Relaxed structures from a DFT study of these cases:
- tricarbonyl(trimethylenemethane)ruthenium adsorbed on a full inhibitor layer of acetylacetone (enol) (bound by Hacac + OH* → C5H7O2* + H2O; 3.1 per nm²) on amorphous Ta2O5 with 4.7 OH per nm²
- the reaction O-H* + Ru(tmm)(CO)3 → O-Ru(CO)3(tmm·H)* (Ru(tmm)(CO)3 = tricarbonyl(trimethylenemethane)ruthenium) at a full inhibitor layer of acetylacetone (enol) (bound by Hacac + OH* → C5H7O2* + H2O; 3.1 per nm²) on amorphous Ta2O5 with 4.7 OH per nm²
- the reaction Ru(tmm)(CO)3 → Ru(tmm)(CO)2* + CO (Ru(tmm)(CO)3 = tricarbonyl(trimethylenemethane)ruthenium) at a full inhibitor layer of acetylacetone (enol) (bound by Hacac + OH* → C5H7O2* + H2O; 3.1 per nm²) on amorphous Ta2O5 with 4.7 OH per nm²
- the reaction [C5H7O2]* + Ru(tmm)(CO)3 → [C5H7O2]Ru(tmm)(CO)2* + CO (Ru(tmm)(CO)3 = tricarbonyl(trimethylenemethane)ruthenium) at a full inhibitor layer of acetylacetone (enol) (bound by Hacac + OH* → C5H7O2* + H2O; 3.1 per nm²) on amorphous Ta2O5 with 4.7 OH per nm²
- tricarbonyl(trimethylenemethane)ruthenium adsorbed on a full inhibitor layer of acetylacetone (enol) (bound by Hacac + OH* → C5H7O2* + H2O; 3.1 per nm²), less one molecule per cell, on amorphous Ta2O5 with 4.7 OH per nm²
- the reaction O-H* + Ru(tmm)(CO)3 → O-Ru(CO)3(tmm·H)* (Ru(tmm)(CO)3 = tricarbonyl(trimethylenemethane)ruthenium) at a full inhibitor layer of acetylacetone (enol) (bound by Hacac + OH* → C5H7O2* + H2O; 3.1 per nm²), less one molecule per cell, on amorphous Ta2O5 with 4.7 OH per nm²
- the reaction Ru(tmm)(CO)3 → Ru(tmm)(CO)2* + CO (Ru(tmm)(CO)3 = tricarbonyl(trimethylenemethane)ruthenium) at a full inhibitor layer of acetylacetone (enol) (bound by Hacac + OH* → C5H7O2* + H2O; 3.1 per nm²), less one molecule per cell, on amorphous Ta2O5 with 4.7 OH per nm²
- the reaction [C5H7O2]* + Ru(tmm)(CO)3 → [C5H7O2]Ru(tmm)(CO)2* + CO (Ru(tmm)(CO)3 = tricarbonyl(trimethylenemethane)ruthenium) at a full inhibitor layer of acetylacetone (enol) (bound by Hacac + OH* → C5H7O2* + H2O; 3.1 per nm²), less one molecule per cell, on amorphous Ta2O5 with 4.7 OH per nm²

They can include metastable forms and reference structures, such as a clean host or a free molecule. Learned potentials proposed many of the starting structures, and made any amorphous part.

A slab (C22H36O72RuTa24), relaxed in r2SCAN+rVV10 with the first 49 atoms held:
155
Lattice="11.1278 0 0 -0.443 11.4116 0 0 0 30" pbc="T T F"
H 3.724 9.519 6
H 2.882 7.387 6.176
O 2.842 9.295 6.318
O 2.924 6.495 6.567
H 0.595 9.244 6.573
H 1.854 0.684 7.546
O 0.745 9.534 7.479
H 6.773 5.905 7.679
O 9.882 7.999 7.74
O 7.698 6.181 7.752
O 4.599 10.291 7.785
O 2.536 0.328 8.125
O 4.84 5.154 8.054
Ta 2.679 9.712 8.248
Ta 3.183 6.081 8.387
O 7.596 0.341 8.471
O 9.711 10.951 8.577
H 5.228 4.593 8.747
O 1.61 5.16 8.701
O 10.525 2.332 8.774
O 10.202 5.142 8.752
Ta 9.133 6.652 8.841
O 3.209 7.957 8.753
Ta 5.841 0.005 9.033
O 1.934 2.64 8.963
Ta 10.502 9.309 9.037
O 4.866 1.625 9.154
Ta 9.224 1.087 9.33
Ta 0.371 3.85 9.551
O 7.918 2.576 9.663
O 1.227 9.525 9.707
Ta 3.028 1.444 9.814
O 8.508 8.423 9.819
O 3.427 10.754 9.916
O -0.254 7.551 10.129
O 3.652 5.793 10.381
O 8.093 5.995 10.474
O 5.946 4.169 10.618
O 5.814 10.594 10.649
Ta 7.89 4.029 10.814
O 9.86 3.814 10.904
O 9.649 0.663 11.041
O 5.704 8.032 10.97
O 10.435 9.963 11.014
O 1.763 1.004 11.234
O 3.557 2.826 11.165
O 1.224 3.877 11.188
Ta 7.494 7.897 11.373
O 2.809 8.551 11.393
Ta 4.345 4.62 11.55
Ta 0.814 8.444 11.561
Ta 4.318 9.618 11.65
Ta 0.236 0.007 12.211
O -0.065 2.021 12.523
O 1.364 6.77 12.544
O 7.754 9.39 12.491
O 7.978 3.497 12.559
Ta 1.963 2.684 12.692
O 0.999 9.978 12.7
O 3.729 11.105 12.681
O 10.328 8.047 12.8
O 5.366 5.573 12.87
Ta 10.017 3.555 12.977
O 2.947 4.57 12.972
O 9.942 5.413 12.971
O 7.725 6.833 13.024
O 4.81 8.871 13.391
O 3.621 2.246 13.604
O 1.609 0.868 13.676
O 9.753 11.086 13.709
O 0.758 3.909 13.775
Ta 1.766 5.757 14.037
Ta 9.691 6.928 14.123
Ta 8.287 10.09 14.196
Ta 3.407 0.473 14.334
Ta 6.519 5.921 14.321
O 6.753 11.208 14.305
O 9.281 3.109 14.677
O 3.002 7.008 14.723
O 0.171 6.445 15.009
O 8.75 8.434 14.994
O 2.952 10 14.954
O 6.366 4.173 15.071
Ta 4.115 8.536 15.123
O 8.344 5.684 15.192
O 5.644 7.118 15.372
O 4.994 0.766 15.521
O 2.424 4.346 15.677
Ta 8.025 3.753 15.947
O 2.46 1.222 16.008
Ta 6.678 0.265 16.118
O 5.46 9.692 16.241
O 8.164 10.757 16.157
O 7.442 2.008 16.395
H 0.956 9.396 16.741
C 3.007 4.168 16.784
H 0.835 7.664 16.907
O 3.381 8.361 17.021
H 8.572 10.446 16.976
O 9.666 4.092 17.106
H 4.674 5.418 17.11
C 2.834 1.631 17.164
H 3.136 6.256 17.172
H 5.365 9.369 17.172
H 9.775 1.466 17.278
C 3.104 2.947 17.501
H 0.802 5.344 17.535
C 3.638 5.343 17.457
C 1.067 8.576 17.462
O 7.169 4.684 17.602
C 2.487 8.564 17.921
H 3.396 11.329 17.894
H 11.034 0.333 17.975
O 6.789 0.033 18.104
C 9.952 4.906 18.062
C 3.005 0.559 18.195
C 10.176 0.972 18.152
H 1.673 11.339 18.204
H 0.363 8.706 18.282
C 0.262 4.987 18.416
H 3.491 3.07 18.504
H 3.66 5.236 18.541
C 7.629 5.502 18.481
H 5.898 10.68 18.53
H 0.641 3.983 18.623
H 6.065 6.916 18.56
C 8.992 5.66 18.721
H 8.322 2.804 18.888
O 5.145 9.214 18.913
H 3.19 0.945 19.194
C 2.838 8.761 19.244
H 0.447 5.649 19.259
C 6.62 6.274 19.251
C 10.029 1.567 19.436
Ru 8.6 0.078 19.528
H 9.306 6.346 19.489
C 8.678 9.698 19.471
O 9.171 8.658 19.604
C 8.831 2.298 19.696
H 5.903 5.584 19.7
C 4.16 9.043 19.679
H 7.08 6.898 20.013
H 2.045 8.796 19.98
C 5.679 2.735 20.244
H 0.124 0.033 20.382
C 10.408 0.699 20.525
O 5.149 1.805 20.594
H 8.671 2.696 20.691
C 7.181 11.314 21.121
C 4.38 9.224 21.155
H 5.37 8.862 21.428
H 4.36 10.292 21.39
H 10.26 1.046 21.542
H 3.616 8.729 21.752
O 6.743 11.272 22.187

A slab (C21H36O71RuTa24), relaxed in r2SCAN+rVV10 with the first 49 atoms held:
153
Lattice="11.1278 0 0 -0.443 11.4116 0 0 0 30" pbc="T T F"
H 3.724 9.519 6
H 2.882 7.387 6.176
O 2.842 9.295 6.318
O 2.924 6.495 6.567
H 0.595 9.244 6.573
H 1.854 0.684 7.546
O 0.745 9.534 7.479
H 6.773 5.905 7.679
O 9.882 7.999 7.74
O 7.698 6.181 7.752
O 4.599 10.291 7.785
O 2.536 0.328 8.125
O 4.84 5.154 8.054
Ta 2.679 9.712 8.248
Ta 3.183 6.081 8.387
O 7.596 0.341 8.471
O 9.711 10.951 8.577
H 5.228 4.593 8.747
O 1.61 5.16 8.701
O 10.525 2.332 8.774
O 10.202 5.142 8.752
Ta 9.133 6.652 8.841
O 3.209 7.957 8.753
Ta 5.841 0.005 9.033
O 1.934 2.64 8.963
Ta 10.502 9.309 9.037
O 4.866 1.625 9.154
Ta 9.224 1.087 9.33
Ta 0.371 3.85 9.551
O 7.918 2.576 9.663
O 1.227 9.525 9.707
Ta 3.028 1.444 9.814
O 8.508 8.423 9.819
O 3.427 10.754 9.916
O -0.254 7.551 10.129
O 3.652 5.793 10.381
O 8.093 5.995 10.474
O 5.946 4.169 10.618
O 5.814 10.594 10.649
Ta 7.89 4.029 10.814
O 9.86 3.814 10.904
O 9.649 0.663 11.041
O 5.704 8.032 10.97
O 10.435 9.963 11.014
O 1.763 1.004 11.234
O 3.557 2.826 11.165
O 1.224 3.877 11.188
Ta 7.494 7.897 11.373
O 2.809 8.551 11.393
Ta 4.344 4.618 11.55
Ta 0.815 8.444 11.562
Ta 4.318 9.619 11.647
Ta 0.238 0.008 12.208
O -0.066 2.021 12.522
O 1.36 6.772 12.546
O 7.759 9.386 12.496
O 7.979 3.5 12.56
Ta 1.962 2.688 12.693
O 1.004 9.982 12.695
O 3.727 11.111 12.671
O 10.329 8.051 12.806
O 5.369 5.561 12.874
Ta 10.016 3.556 12.976
O 2.943 4.574 12.968
O 9.946 5.414 12.977
O 7.725 6.832 13.026
O 4.81 8.876 13.384
O 3.62 2.251 13.598
O 1.606 0.873 13.684
O 9.767 11.079 13.714
O 0.758 3.908 13.779
Ta 1.763 5.757 14.04
Ta 9.694 6.931 14.128
Ta 8.299 10.088 14.198
Ta 3.405 0.474 14.323
Ta 6.521 5.915 14.323
O 6.792 11.237 14.29
O 9.282 3.106 14.676
O 3.003 7.005 14.719
O 2.949 10.007 14.943
O 0.174 6.454 15.018
O 8.753 8.43 15.006
O 6.372 4.17 15.086
Ta 4.109 8.538 15.115
O 8.348 5.681 15.199
O 5.637 7.11 15.363
O 5.013 0.764 15.48
O 2.436 4.353 15.669
O 2.504 1.245 16.024
Ta 8.035 3.753 15.951
Ta 6.687 0.274 16.098
O 5.491 9.68 16.184
O 8.168 10.747 16.172
O 7.456 2.003 16.404
C 3.043 4.201 16.768
H 0.992 9.55 16.883
H 0.821 7.812 16.96
O 3.383 8.392 17.004
H 8.536 10.377 16.984
C 2.984 1.659 17.14
O 9.67 4.08 17.117
H 4.592 5.606 17.109
H 5.464 9.309 17.099
H 2.978 6.279 17.189
H 9.754 1.365 17.484
C 3.253 2.982 17.459
H 0.791 5.378 17.519
C 3.572 5.417 17.458
O 7.176 4.654 17.627
C 1.104 8.687 17.551
H 3.345 11.187 17.694
C 2.54 8.602 17.953
O 6.694 0.005 18.074
C 9.961 4.896 18.07
C 3.244 0.596 18.163
H 10.922 0.256 18.365
C 10.057 0.908 18.417
H 3.715 3.112 18.43
C 0.276 4.988 18.4
H 0.436 8.795 18.406
H 5.82 10.621 18.447
H 2.284 0.189 18.496
H 3.603 5.297 18.54
H 0.674 3.985 18.572
C 7.636 5.41 18.558
H 8.161 2.77 18.848
C 9 5.62 18.759
H 6.124 6.839 18.892
O 5.274 9.022 18.852
H 3.796 0.958 19.028
H 0.468 5.629 19.258
C 2.958 8.715 19.263
C 6.626 6.041 19.447
C 9.786 1.571 19.649
H 9.31 6.282 19.551
C 4.324 8.816 19.648
Ru 8.336 0.1 19.662
C 8.573 2.318 19.737
H 5.872 5.302 19.72
C 8.336 9.693 19.717
O 8.727 8.618 19.898
H 2.206 8.74 20.041
H 7.081 6.477 20.333
H 8.304 2.768 20.685
H 10.884 0.083 20.798
C 10.036 0.758 20.816
C 7.132 0.053 21.1
C 4.634 8.687 21.116
H 5.71 8.697 21.276
H 4.201 7.769 21.518
H 4.191 9.519 21.668
H 9.788 1.16 21.791
O 6.487 0.103 22.055

A slab (C15H30O69Ta24), relaxed in r2SCAN+rVV10 with the first 49 atoms held:
138
Lattice="11.1278 0 0 -0.443 11.4116 0 0 0 30" pbc="T T F"
H 3.724 9.519 6
H 2.882 7.387 6.176
O 2.842 9.295 6.318
O 2.924 6.495 6.567
H 0.595 9.244 6.573
H 1.854 0.684 7.546
O 0.745 9.534 7.479
H 6.773 5.905 7.679
O 9.882 7.999 7.74
O 7.698 6.181 7.752
O 4.599 10.291 7.785
O 2.536 0.328 8.125
O 4.84 5.154 8.054
Ta 2.679 9.712 8.248
Ta 3.183 6.081 8.387
O 7.596 0.341 8.471
O 9.711 10.951 8.577
H 5.228 4.593 8.747
O 1.61 5.16 8.701
O 10.525 2.332 8.774
O 10.202 5.142 8.752
Ta 9.133 6.652 8.841
O 3.209 7.957 8.753
Ta 5.841 0.005 9.033
O 1.934 2.64 8.963
Ta 10.502 9.309 9.037
O 4.866 1.625 9.154
Ta 9.224 1.087 9.33
Ta 0.371 3.85 9.551
O 7.918 2.576 9.663
O 1.227 9.525 9.707
Ta 3.028 1.444 9.814
O 8.508 8.423 9.819
O 3.427 10.754 9.916
O -0.254 7.551 10.129
O 3.652 5.793 10.381
O 8.093 5.995 10.474
O 5.946 4.169 10.618
O 5.814 10.594 10.649
Ta 7.89 4.029 10.814
O 9.86 3.814 10.904
O 9.649 0.663 11.041
O 5.704 8.032 10.97
O 10.435 9.963 11.014
O 1.763 1.004 11.234
O 3.557 2.826 11.165
O 1.224 3.877 11.188
Ta 7.494 7.897 11.373
O 2.809 8.551 11.393
Ta 4.343 4.616 11.55
Ta 0.812 8.446 11.563
Ta 4.319 9.613 11.639
Ta 0.233 0.009 12.213
O -0.066 2.024 12.521
O 1.363 6.776 12.546
O 7.755 9.382 12.498
O 7.983 3.508 12.563
Ta 1.961 2.684 12.694
O 1.003 9.983 12.697
O 3.724 11.094 12.678
O 10.331 8.054 12.808
O 5.378 5.545 12.875
Ta 10.021 3.565 12.975
O 2.945 4.574 12.971
O 9.95 5.422 12.979
O 7.73 6.83 13.029
O 4.819 8.861 13.373
O 3.618 2.24 13.596
O 1.603 0.87 13.682
O 9.755 11.087 13.712
O 0.76 3.911 13.776
Ta 1.761 5.76 14.04
Ta 9.689 6.941 14.133
Ta 8.281 10.103 14.199
Ta 3.407 0.464 14.324
Ta 6.536 5.892 14.322
O 6.803 11.257 14.292
O 9.303 3.125 14.685
O 2.995 7.006 14.738
O 0.173 6.459 15.02
O 8.749 8.438 15.013
O 2.963 9.99 14.969
O 6.399 4.152 15.093
Ta 4.133 8.526 15.1
O 8.36 5.688 15.217
O 5.633 7.069 15.363
O 5.002 0.771 15.467
O 2.417 4.353 15.666
O 2.488 1.25 16.014
Ta 8.059 3.745 15.969
Ta 6.671 0.293 16.122
O 5.555 9.642 16.112
O 8.162 10.727 16.206
O 7.486 2.009 16.4
C 3.007 4.204 16.774
H 1.131 9.56 16.863
H 8.43 10.139 16.917
H 4.501 5.682 17.022
H 0.938 7.83 16.973
H 5.539 9.298 17.031
C 2.93 1.665 17.143
O 3.506 8.366 17.051
O 9.673 4.086 17.171
H 2.874 6.259 17.264
H 0.728 5.514 17.435
C 3.193 2.988 17.473
C 3.532 5.423 17.458
C 1.224 8.712 17.551
O 7.167 4.635 17.653
H 3.353 11.242 17.745
O 6.486 0.033 17.996
C 2.655 8.623 17.973
C 9.948 4.966 18.069
C 3.156 0.603 18.172
H 2.196 0.135 18.408
C 0.266 5.145 18.354
H 0.549 8.85 18.394
H 3.631 3.114 18.455
H 3.662 5.282 18.529
H 5.908 10.632 18.517
H 0.726 4.177 18.561
C 7.607 5.43 18.551
C 8.968 5.69 18.736
H 6.01 6.787 18.818
O 5.388 9.032 18.914
H 3.612 0.979 19.086
H 0.454 5.842 19.168
C 3.05 8.827 19.286
C 6.582 6.072 19.418
H 9.269 6.393 19.499
C 4.397 9.02 19.688
H 5.885 5.312 19.775
H 2.276 8.958 20.031
H 7.026 6.604 20.256
C 4.666 9.251 21.155
H 5.396 10.052 21.268
H 5.115 8.346 21.573
H 3.766 9.481 21.722

A slab (C22H36O72RuTa24), relaxed in r2SCAN+rVV10 with the first 49 atoms held:
155
Lattice="11.1278 0 0 -0.443 11.4116 0 0 0 30" pbc="T T F"
H 3.724 9.519 6
H 2.882 7.387 6.176
O 2.842 9.295 6.318
O 2.924 6.495 6.567
H 0.595 9.244 6.573
H 1.854 0.684 7.546
O 0.745 9.534 7.479
H 6.773 5.905 7.679
O 9.882 7.999 7.74
O 7.698 6.181 7.752
O 4.599 10.291 7.785
O 2.536 0.328 8.125
O 4.84 5.154 8.054
Ta 2.679 9.712 8.248
Ta 3.183 6.081 8.387
O 7.596 0.341 8.471
O 9.711 10.951 8.577
H 5.228 4.593 8.747
O 1.61 5.16 8.701
O 10.525 2.332 8.774
O 10.202 5.142 8.752
Ta 9.133 6.652 8.841
O 3.209 7.957 8.753
Ta 5.841 0.005 9.033
O 1.934 2.64 8.963
Ta 10.502 9.309 9.037
O 4.866 1.625 9.154
Ta 9.224 1.087 9.33
Ta 0.371 3.85 9.551
O 7.918 2.576 9.663
O 1.227 9.525 9.707
Ta 3.028 1.444 9.814
O 8.508 8.423 9.819
O 3.427 10.754 9.916
O -0.254 7.551 10.129
O 3.652 5.793 10.381
O 8.093 5.995 10.474
O 5.946 4.169 10.618
O 5.814 10.594 10.649
Ta 7.89 4.029 10.814
O 9.86 3.814 10.904
O 9.649 0.663 11.041
O 5.704 8.032 10.97
O 10.435 9.963 11.014
O 1.763 1.004 11.234
O 3.557 2.826 11.165
O 1.224 3.877 11.188
Ta 7.494 7.897 11.373
O 2.809 8.551 11.393
Ta 4.337 4.611 11.549
Ta 0.817 8.449 11.564
Ta 4.317 9.605 11.605
Ta 0.223 0.005 12.224
O -0.07 2.026 12.541
O 7.695 9.378 12.523
O 7.984 3.541 12.579
O 1.406 6.795 12.585
Ta 1.952 2.688 12.699
O 1.022 9.986 12.688
O 3.718 11.058 12.688
O 10.348 8.045 12.795
O 5.397 5.522 12.869
Ta 10.018 3.58 12.991
O 2.954 4.583 12.985
O 9.966 5.425 13.008
O 7.76 6.824 13.03
O 4.806 8.792 13.295
O 3.606 2.227 13.595
O 1.598 0.862 13.689
O 9.767 10.98 13.693
O 0.775 3.924 13.789
Ta 1.779 5.779 14.078
Ta 9.699 6.98 14.15
O 7.475 0.209 14.194
Ta 8.211 10.142 14.215
Ta 3.408 0.448 14.313
Ta 6.572 5.845 14.301
O 9.325 3.134 14.718
O 3.006 7.065 14.821
O 0.195 6.484 15.018
Ta 4.244 8.51 15.05
O 8.778 8.464 15.024
O 6.437 4.14 15.128
O 3.098 9.983 15.076
O 8.394 5.689 15.243
O 5.055 0.811 15.341
O 5.679 7.018 15.342
O 6.066 9.607 15.47
O 2.452 4.394 15.699
Ta 6.74 0.411 15.992
O 2.535 1.219 16.022
Ta 8.117 3.795 16.011
H 6.406 9.12 16.235
O 8.225 10.847 16.192
O 7.475 2.082 16.504
C 3.084 4.201 16.776
H 3.527 6.278 16.923
H 8.446 10.283 16.947
H 1.774 9.277 17.15
C 2.91 1.653 17.167
O 4.321 8.548 17.15
O 9.686 3.989 17.294
H 1.825 7.539 17.281
H 4.846 5.21 17.395
C 3.764 5.361 17.438
C 3.196 2.975 17.482
H 9.917 8.984 17.609
O 7.173 4.595 17.72
O 5.842 11.183 17.706
C 2.041 8.462 17.828
H 8.65 7.696 17.937
H 3.469 11.38 17.973
C 3.503 8.559 18.14
C 3.063 0.608 18.23
H 5.925 10.348 18.219
H 1.725 11.394 18.237
C 9.295 8.473 18.337
H 3.615 3.1 18.474
H 0.7 4.894 18.535
H 3.485 5.434 18.492
C 9.851 4.178 18.555
H 0.572 3.158 18.7
H 1.42 8.503 18.72
O 9.111 1.155 18.904
C 0.13 4.101 19.027
C 7.504 4.696 18.95
C 8.85 0.077 19.218
H 3.225 1.028 19.22
O 6.233 9.143 19.307
C 8.799 4.465 19.415
C 3.921 8.614 19.468
H -0.136 10.162 19.481
H 6.054 6.114 19.563
C 9.784 8.36 19.672
H 5.579 4.439 19.79
C 6.417 5.131 19.878
Ru 8.287 9.755 19.947
C 5.22 8.801 19.996
H 0.211 4.207 20.107
O 6.172 1.86 20.177
H 3.14 8.482 20.205
C 10.42 9.556 20.174
H 8.282 6.934 20.286
C 5.87 0.804 20.434
H 9.007 4.585 20.468
C 8.938 7.721 20.627
H 6.749 5.173 20.913
H -0.355 9.567 21.199
C 5.387 8.622 21.475
H 9.254 7.677 21.663
H 6.335 8.121 21.677
C 7.976 10.444 21.654
H 4.561 8.069 21.916
H 5.442 9.608 21.945
O 7.908 10.871 22.724

A slab (C21H36O71RuTa24), relaxed in r2SCAN+rVV10 with the first 49 atoms held:
153
Lattice="11.1278 0 0 -0.443 11.4116 0 0 0 30" pbc="T T F"
H 3.724 9.519 6
H 2.882 7.387 6.176
O 2.842 9.295 6.318
O 2.924 6.495 6.567
H 0.595 9.244 6.573
H 1.854 0.684 7.546
O 0.745 9.534 7.479
H 6.773 5.905 7.679
O 9.882 7.999 7.74
O 7.698 6.181 7.752
O 4.599 10.291 7.785
O 2.536 0.328 8.125
O 4.84 5.154 8.054
Ta 2.679 9.712 8.248
Ta 3.183 6.081 8.387
O 7.596 0.341 8.471
O 9.711 10.951 8.577
H 5.228 4.593 8.747
O 1.61 5.16 8.701
O 10.525 2.332 8.774
O 10.202 5.142 8.752
Ta 9.133 6.652 8.841
O 3.209 7.957 8.753
Ta 5.841 0.005 9.033
O 1.934 2.64 8.963
Ta 10.502 9.309 9.037
O 4.866 1.625 9.154
Ta 9.224 1.087 9.33
Ta 0.371 3.85 9.551
O 7.918 2.576 9.663
O 1.227 9.525 9.707
Ta 3.028 1.444 9.814
O 8.508 8.423 9.819
O 3.427 10.754 9.916
O -0.254 7.551 10.129
O 3.652 5.793 10.381
O 8.093 5.995 10.474
O 5.946 4.169 10.618
O 5.814 10.594 10.649
Ta 7.89 4.029 10.814
O 9.86 3.814 10.904
O 9.649 0.663 11.041
O 5.704 8.032 10.97
O 10.435 9.963 11.014
O 1.763 1.004 11.234
O 3.557 2.826 11.165
O 1.224 3.877 11.188
Ta 7.494 7.897 11.373
O 2.809 8.551 11.393
Ta 4.337 4.611 11.549
Ta 0.816 8.449 11.565
Ta 4.317 9.605 11.605
Ta 0.225 0.006 12.222
O -0.07 2.027 12.538
O 7.7 9.376 12.522
O 7.984 3.543 12.579
O 1.406 6.795 12.587
Ta 1.952 2.688 12.699
O 1.023 9.987 12.687
O 3.717 11.059 12.686
O 10.349 8.046 12.797
O 5.397 5.516 12.873
Ta 10.019 3.579 12.99
O 2.954 4.583 12.986
O 9.968 5.426 13.008
O 7.758 6.824 13.03
O 4.805 8.793 13.297
O 3.605 2.228 13.596
O 1.597 0.863 13.687
O 9.77 10.986 13.695
O 0.776 3.923 13.792
Ta 1.778 5.777 14.079
O 7.463 0.188 14.192
Ta 9.699 6.978 14.151
Ta 8.218 10.141 14.215
Ta 3.407 0.447 14.312
Ta 6.571 5.849 14.305
O 9.326 3.127 14.712
O 3.007 7.06 14.822
O 0.195 6.483 15.021
O 8.776 8.461 15.024
O 6.438 4.147 15.144
Ta 4.238 8.513 15.05
O 3.088 9.982 15.071
O 8.392 5.69 15.24
O 5.052 0.811 15.339
O 5.677 7.022 15.345
O 6.042 9.606 15.496
O 2.456 4.393 15.71
Ta 6.735 0.403 15.996
O 2.527 1.214 16.019
Ta 8.123 3.791 16.009
O 8.218 10.838 16.193
H 6.382 9.122 16.263
O 7.499 2.069 16.482
C 3.109 4.189 16.771
H 3.628 6.253 16.893
H 8.436 10.276 16.95
C 2.932 1.639 17.158
O 9.74 4.076 17.225
H 1.809 7.512 17.195
O 4.28 8.544 17.155
H 1.712 9.252 17.164
C 3.803 5.339 17.438
C 3.229 2.958 17.471
H 4.879 5.145 17.464
H 9.838 8.94 17.644
O 5.838 11.203 17.715
O 7.211 4.495 17.766
C 1.993 8.405 17.798
H 8.529 7.685 17.942
H 3.413 11.285 17.871
C 3.448 8.523 18.132
C 3.1 0.585 18.21
H 5.883 10.377 18.242
H 2.156 0.044 18.313
H 0.683 5.279 18.286
C 9.194 8.437 18.359
H 3.675 3.079 18.451
C 9.95 4.327 18.466
H 3.464 5.446 18.472
H 0.795 3.552 18.551
H 1.361 8.383 18.683
C 0.251 4.45 18.856
O 9.006 1.144 18.979
C 7.586 4.58 18.986
H 3.4 0.987 19.175
C 8.766 0.058 19.279
O 6.148 9.152 19.333
C 8.919 4.496 19.384
C 3.848 8.569 19.467
H -0.193 10.057 19.544
H 5.958 5.732 19.716
C 9.666 8.29 19.696
H 5.778 3.996 19.911
H 0.376 4.63 19.921
C 6.496 4.817 19.98
C 5.137 8.781 20.008
Ru 8.206 9.722 19.984
H 3.062 8.412 20.193
C 10.333 9.461 20.221
H 8.11 6.907 20.277
H 9.165 4.639 20.424
C 8.793 7.665 20.635
H 6.872 4.888 20.998
H 10.675 9.443 21.249
C 5.295 8.595 21.489
H 9.1 7.593 21.671
H 6.229 8.068 21.691
C 7.914 10.392 21.699
H 4.455 8.062 21.928
H 5.381 9.574 21.968
O 7.862 10.798 22.779
